Relaxed structures: Fm-3m AgCl(110) on P21/c Ca3WO6(001)

3 cells of AgCl(110) on 2 of Ca3WO6(001), with [001] along [100]; the film is strained by +0.3% and −0.4% in the plane and +0.4% along its normal. The learned potential PET-MAD placed the film on the substrate, for up to three pairs of terminations. DFT then relaxed up to 6 Å on each side of the interface, with the rest of the substrate held and the rest of the film rigid, and the same atoms of each slab alone.

The interface (36 Ag, 30 Ca, 36 Cl, 60 O and 10 W atoms), relaxed in r2SCAN+rVV10:
172
Lattice="5.5181 0 0 0 11.6228 0 0 0 56" pbc="T T F"
O 0.948 4.418 6.784
O 0.948 10.23 6.784
O 1.636 1.131 7.314
O 1.636 6.942 7.314
Ca 2.792 3.073 7.353
Ca 2.792 8.884 7.353
W 0.288 5.799 7.752
W 0.288 11.61 7.752
O 4.601 1.487 7.947
O 4.601 7.299 7.947
O 4.194 4.713 8.059
O 4.194 10.525 8.059
Ca 3.065 0.414 9.414
O 0.895 5.412 9.423
Ca 3.065 6.225 9.414
O 0.895 11.223 9.423
Ca 5.452 3.156 9.473
Ca 5.452 8.967 9.473
O 2.243 2.666 9.658
O 2.243 8.477 9.658
O 4.402 1.844 11.033
O 3.798 4.499 10.953
O 4.402 7.655 11.033
O 3.798 10.31 10.953
W 2.839 2.919 11.468
Ca 0.091 5.791 11.542
W 2.839 8.73 11.468
Ca 0.091 11.603 11.542
O 1.284 3.922 11.889
O 1.284 9.733 11.889
O 1.936 1.302 12.052
O 1.936 7.113 12.052
O 3.485 3.217 13.28
O 3.485 9.028 13.28
Ca 0.178 2.558 13.429
Ca 0.178 8.369 13.429
Ca 2.752 5.464 13.525
Ca 2.752 11.275 13.525
O 4.964 0.311 13.674
O 4.964 6.122 13.674
O 0.994 4.208 14.902
O 0.994 10.019 14.902
O 1.647 1.016 15.064
O 1.647 6.827 15.064
W 0.073 0 15.469
Ca 2.833 2.906 15.469
W 0.073 5.811 15.469
Ca 2.833 8.717 15.469
O 4.019 4.796 15.873
O 4.019 10.607 15.873
O 4.671 1.604 16.035
O 4.671 7.415 16.035
O 0.702 5.5 17.263
O 0.702 11.312 17.263
Ca 2.913 0.348 17.412
Ca 2.913 6.159 17.412
Ca 5.487 3.253 17.509
Ca 5.487 9.065 17.509
O 2.18 2.595 17.657
O 2.18 8.406 17.657
O 3.729 4.51 18.886
O 3.729 10.321 18.886
O 4.381 1.89 19.048
O 4.381 7.701 19.048
Ca 0.049 0 19.452
W 2.808 2.906 19.452
Ca 0.049 5.811 19.452
W 2.808 8.717 19.452
O 1.235 3.922 19.857
O 1.235 9.733 19.857
O 1.887 1.302 20.019
O 1.887 7.113 20.019
O 3.447 3.223 21.236
O 3.427 9.029 21.251
Ca 0.127 2.536 21.374
Ca 0.123 8.379 21.377
Ca 2.717 5.467 21.451
Ca 2.694 11.272 21.48
O 4.918 6.13 21.645
O 4.896 0.287 21.651
O 0.969 4.212 22.808
O 0.893 9.973 22.88
O 1.584 1.026 22.981
O 1.631 6.819 23.017
Ca 2.772 2.917 23.438
W 0.067 5.789 23.419
W 0.033 0.034 23.472
Ca 2.783 8.758 23.47
O 4.04 4.741 23.866
O 4.62 1.616 24.029
O 4.614 7.378 24.008
O 3.97 10.628 23.957
O 0.718 5.482 25.197
Ca 2.868 6.198 25.187
Ca 0.046 9.109 25.188
O 0.746 11.287 25.158
Ca 2.821 0.495 25.385
Ca 5.462 3.267 25.444
O 2.07 2.607 25.525
O 2.059 8.257 25.599
Ag 0.713 6.627 27.267
Cl 4.641 1.351 27.476
Cl 4.054 5.103 27.489
Ag 2.234 9.327 27.452
Ag 2.12 2.86 27.598
Cl 4.856 9.061 27.846
Cl 2.082 11.033 29.278
Ag 4.309 3.187 29.502
Cl 1.753 7.108 29.595
Ag 4.447 7.083 29.627
Ag 4.937 11.209 29.573
Cl 1.484 3.229 29.869
Ag 1.671 9.221 31.346
Ag 1.55 1.123 31.459
Cl 4.314 1.324 31.523
Cl 4.388 5.175 31.467
Cl 4.454 9.118 31.518
Ag 1.635 5.272 31.593
Cl 1.618 3.276 33.456
Ag 4.377 3.276 33.456
Cl 1.618 7.15 33.456
Ag 4.377 7.15 33.456
Cl 1.618 11.025 33.456
Ag 4.377 11.025 33.456
Ag 1.618 1.339 35.408
Cl 4.377 1.339 35.408
Ag 1.618 5.213 35.408
Cl 4.377 5.213 35.408
Ag 1.618 9.088 35.408
Cl 4.377 9.088 35.408
Cl 1.618 3.276 37.36
Ag 4.377 3.276 37.36
Cl 1.618 7.15 37.36
Ag 4.377 7.15 37.36
Cl 1.618 11.025 37.36
Ag 4.377 11.025 37.36
Ag 1.618 1.339 39.312
Cl 4.377 1.339 39.312
Ag 1.618 5.213 39.312
Cl 4.377 5.213 39.312
Ag 1.618 9.088 39.312
Cl 4.377 9.088 39.312
Cl 1.618 3.276 41.264
Ag 4.377 3.276 41.264
Cl 1.618 7.15 41.264
Ag 4.377 7.15 41.264
Cl 1.618 11.025 41.264
Ag 4.377 11.025 41.264
Ag 1.618 1.339 43.216
Cl 4.377 1.339 43.216
Ag 1.618 5.213 43.216
Cl 4.377 5.213 43.216
Ag 1.618 9.088 43.216
Cl 4.377 9.088 43.216
Ag 4.361 3.268 45.122
Ag 4.361 7.142 45.122
Ag 4.361 11.016 45.122
Cl 1.615 3.278 45.208
Cl 1.615 7.152 45.208
Cl 1.615 11.027 45.208
Cl 4.396 1.332 47.07
Cl 4.396 5.207 47.07
Cl 4.396 9.081 47.07
Ag 1.639 1.331 47.297
Ag 1.639 5.205 47.297
Ag 1.639 9.08 47.297
Ag 4.42 3.265 48.875
Ag 4.42 7.139 48.875
Ag 4.42 11.014 48.875
Cl 1.649 3.271 49.196
Cl 1.649 7.145 49.196
Cl 1.649 11.019 49.196

The strained slab of Fm-3m AgCl(110) alone (36 Ag and 36 Cl atoms), relaxed in r2SCAN+rVV10:
72
Lattice="5.5181 0 0 0 11.6228 0 0 0 35.84" pbc="T T F"
Cl 4.953 1.314 7.096
Cl 3.856 5.15 7.088
Cl 3.853 9.097 7.1
Ag 2.463 1.335 7.639
Ag 0.809 5.207 7.64
Ag 0.8 9.078 7.664
Ag 4.383 3.247 8.94
Ag 4.317 7.128 8.907
Ag 4.389 11.028 8.944
Cl 1.62 3.264 9.242
Cl 1.611 7.135 9.238
Cl 1.635 11.021 9.247
Cl 4.402 5.222 11.045
Cl 4.418 9.088 11.047
Cl 4.321 1.345 11.055
Ag 1.54 1.336 11.168
Ag 1.655 5.206 11.17
Ag 1.676 9.084 11.168
Cl 1.611 3.28 13.054
Ag 4.37 3.28 13.054
Cl 1.611 7.154 13.054
Ag 4.37 7.154 13.054
Cl 1.611 11.028 13.054
Ag 4.37 11.028 13.054
Ag 1.611 1.342 15.006
Cl 4.37 1.342 15.006
Ag 1.611 5.217 15.006
Cl 4.37 5.217 15.006
Ag 1.611 9.091 15.006
Cl 4.37 9.091 15.006
Cl 1.611 3.28 16.958
Ag 4.37 3.28 16.958
Cl 1.611 7.154 16.958
Ag 4.37 7.154 16.958
Cl 1.611 11.028 16.958
Ag 4.37 11.028 16.958
Ag 1.611 1.342 18.91
Cl 4.37 1.342 18.91
Ag 1.611 5.217 18.91
Cl 4.37 5.217 18.91
Ag 1.611 9.091 18.91
Cl 4.37 9.091 18.91
Cl 1.611 3.28 20.862
Ag 4.37 3.28 20.862
Cl 1.611 7.154 20.862
Ag 4.37 7.154 20.862
Cl 1.611 11.028 20.862
Ag 4.37 11.028 20.862
Ag 1.611 1.342 22.814
Cl 4.37 1.342 22.814
Ag 1.611 5.217 22.814
Cl 4.37 5.217 22.814
Ag 1.611 9.091 22.814
Cl 4.37 9.091 22.814
Ag 4.354 3.271 24.721
Ag 4.354 7.145 24.721
Ag 4.354 11.02 24.721
Cl 1.608 3.282 24.806
Cl 1.608 7.156 24.806
Cl 1.608 11.03 24.806
Cl 4.389 1.336 26.668
Cl 4.389 5.21 26.668
Cl 4.389 9.084 26.668
Ag 1.633 1.335 26.895
Ag 1.633 5.209 26.895
Ag 1.633 9.083 26.895
Ag 4.414 3.268 28.474
Ag 4.414 7.143 28.474
Ag 4.414 11.017 28.474
Cl 1.642 3.274 28.794
Cl 1.642 7.149 28.794
Cl 1.642 11.023 28.794

The interface (36 Ag, 30 Ca, 36 Cl, 60 O and 10 W atoms), relaxed in r2SCAN+rVV10:
172
Lattice="5.5181 0 0 0 11.6228 0 0 0 56" pbc="T T F"
O 0.672 5.48 6.896
O 0.672 11.291 6.896
Ca 2.68 0.311 7.236
O 2.389 2.595 7.217
Ca 2.68 6.123 7.236
O 2.389 8.407 7.217
Ca 0.253 3.37 7.261
Ca 0.253 9.181 7.261
O 3.769 4.553 8.512
O 3.769 10.365 8.512
O 4.558 1.985 8.695
O 4.558 7.796 8.695
Ca 0.073 0.022 9.023
W 2.929 2.909 9.018
Ca 0.073 5.834 9.023
W 2.929 8.72 9.018
O 1.299 3.881 9.4
O 1.299 9.692 9.4
O 2.031 1.234 9.501
O 2.031 7.046 9.501
O 3.476 3.202 10.846
O 3.476 9.013 10.846
Ca 0.183 2.562 10.972
Ca 0.183 8.374 10.972
Ca 2.757 5.456 11.07
Ca 2.757 11.267 11.07
O 4.964 0.319 11.23
O 4.964 6.131 11.23
O 0.994 4.208 12.448
O 0.994 10.019 12.448
O 1.647 1.016 12.61
O 1.647 6.827 12.61
W 0.073 0 13.014
Ca 2.833 2.906 13.014
W 0.073 5.811 13.014
Ca 2.833 8.717 13.014
O 4.019 4.796 13.419
O 4.019 10.607 13.419
O 4.671 1.604 13.581
O 4.671 7.415 13.581
O 0.702 5.5 14.809
O 0.702 11.312 14.809
Ca 2.913 0.348 14.958
Ca 2.913 6.159 14.958
Ca 5.487 3.253 15.054
Ca 5.487 9.065 15.054
O 2.18 2.595 15.203
O 2.18 8.406 15.203
O 3.729 4.51 16.431
O 3.729 10.321 16.431
O 4.381 1.89 16.593
O 4.381 7.701 16.593
Ca 0.049 0 16.998
W 2.808 2.906 16.998
Ca 0.049 5.811 16.998
W 2.808 8.717 16.998
O 1.235 3.922 17.402
O 1.235 9.733 17.402
O 1.887 1.302 17.564
O 1.887 7.113 17.564
O 3.436 3.217 18.793
O 3.436 9.028 18.793
Ca 0.129 2.558 18.941
Ca 0.129 8.369 18.941
Ca 2.703 5.464 19.038
Ca 2.703 11.275 19.038
O 4.915 0.311 19.186
O 4.915 6.122 19.186
O 0.945 4.208 20.415
O 0.945 10.019 20.415
O 1.598 1.016 20.557
O 1.584 6.824 20.569
Ca 2.784 2.891 20.942
Ca 2.778 8.695 20.894
W 0.041 0.016 20.996
W 0.025 5.81 21.001
O 3.976 4.763 21.404
O 3.989 10.573 21.395
O 4.606 1.595 21.529
O 4.574 7.402 21.5
O 0.624 5.557 22.808
O 0.658 11.347 22.798
Ca 5.322 9.094 22.91
Ca 2.937 0.28 22.97
Ca 5.368 3.289 23.049
Ca 2.892 6.074 22.992
O 2 8.502 23.031
O 2.034 2.559 23.107
O 4.229 1.786 24.412
O 3.786 4.399 24.365
O 4.24 7.645 24.381
O 3.873 10.201 24.367
W 2.679 8.721 24.687
W 2.682 2.878 24.794
Ca 0.046 0.073 25.119
Ca 5.492 5.893 25.211
O 1.292 3.984 25.324
O 1.917 7.189 25.415
O 1.524 9.874 25.504
O 1.92 1.4 25.631
Cl 3.913 3.355 27.234
Ag 2.244 11.256 27.351
Ag 0.991 3.166 27.606
Cl 4.785 7.122 27.627
Ag 2.083 7.177 27.679
Cl 4.82 11.143 27.688
Ag 4.562 1.558 29.334
Cl 1.817 1.41 29.437
Ag 4.493 5.144 29.358
Cl 1.736 5.187 29.425
Cl 2.034 9.201 29.369
Ag 4.822 9.137 29.498
Cl 4.566 3.335 31.328
Ag 1.806 7.227 31.314
Ag 1.81 3.319 31.413
Cl 4.568 7.176 31.374
Ag 1.827 11.072 31.351
Cl 4.591 11.118 31.391
Cl 1.81 1.395 33.306
Ag 4.569 1.395 33.306
Cl 1.81 5.269 33.306
Ag 4.569 5.269 33.306
Cl 1.81 9.144 33.306
Ag 4.569 9.144 33.306
Ag 1.81 3.332 35.258
Cl 4.569 3.332 35.258
Ag 1.81 7.207 35.258
Cl 4.569 7.207 35.258
Ag 1.81 11.081 35.258
Cl 4.569 11.081 35.258
Cl 1.81 1.395 37.21
Ag 4.569 1.395 37.21
Cl 1.81 5.269 37.21
Ag 4.569 5.269 37.21
Cl 1.81 9.144 37.21
Ag 4.569 9.144 37.21
Ag 1.81 3.332 39.162
Cl 4.569 3.332 39.162
Ag 1.81 7.207 39.162
Cl 4.569 7.207 39.162
Ag 1.81 11.081 39.162
Cl 4.569 11.081 39.162
Cl 1.81 1.395 41.114
Ag 4.569 1.395 41.114
Cl 1.81 5.269 41.114
Ag 4.569 5.269 41.114
Cl 1.81 9.144 41.114
Ag 4.569 9.144 41.114
Ag 1.81 3.332 43.066
Cl 4.569 3.332 43.066
Ag 1.81 7.207 43.066
Cl 4.569 7.207 43.066
Ag 1.81 11.081 43.066
Cl 4.569 11.081 43.066
Ag 4.553 1.387 44.972
Ag 4.553 5.261 44.972
Ag 4.553 9.135 44.972
Cl 1.806 1.397 45.058
Cl 1.806 5.272 45.058
Cl 1.806 9.146 45.058
Cl 4.588 3.326 46.92
Cl 4.588 7.2 46.92
Cl 4.588 11.074 46.92
Ag 1.831 3.325 47.147
Ag 1.831 7.199 47.147
Ag 1.831 11.073 47.147
Ag 4.612 1.384 48.725
Ag 4.612 5.258 48.725
Ag 4.612 9.133 48.725
Cl 1.841 1.39 49.046
Cl 1.841 5.264 49.046
Cl 1.841 9.139 49.046
